Relaxed crystal structures

Ba2LaTi2O7 (I4/mmm), relaxed in r2SCAN:
{"group": "I4/mmm", "cell": {"a": 3.978, "c": 21.148}, "sites": [["Ba", "4e", 0, 0, 0.1832], ["La", "2a", 0, 0, 0], ["Ti", "4e", 0, 0, 0.407], ["O", "2b", 0, 0, 0.5], ["O", "4e", 0, 0, 0.313], ["O", "8g", 0, 0.5, 0.0873]]}

BaLa2Ti2O7 (I4/mmm), relaxed in r2SCAN:
{"group": "I4/mmm", "cell": {"a": 3.98, "c": 20.489}, "sites": [["La", "4e", 0, 0, 0.1831], ["Ba", "2a", 0, 0, 0], ["Ti", "4e", 0, 0, 0.4028], ["O", "2b", 0, 0, 0.5], ["O", "4e", 0, 0, 0.297], ["O", "8g", 0, 0.5, 0.1041]]}

BaLaTiO4 (P4/nmm), relaxed in r2SCAN:
{"group": "P4/nmm", "origin": 2, "cell": {"a": 3.981, "c": 12.925}, "sites": [["La", "2c", 0.25, 0.25, 0.8942], ["Ba", "2c", 0.25, 0.25, 0.6075], ["Ti", "2c", 0.25, 0.25, 0.2426], ["O", "2c", 0.25, 0.25, 0.0747], ["O", "2c", 0.25, 0.25, 0.3969], ["O", "4f", 0.75, 0.25, 0.2316]]}

La3Ti2O7 (I4/mmm), relaxed in r2SCAN:
{"group": "I4/mmm", "cell": {"a": 3.922, "c": 20.544}, "sites": [["La", "4e", 0, 0, 0.1849], ["La", "2a", 0, 0, 0], ["Ti", "4e", 0, 0, 0.4031], ["O", "2b", 0, 0, 0.5], ["O", "4e", 0, 0, 0.2987], ["O", "8g", 0, 0.5, 0.0973]]}
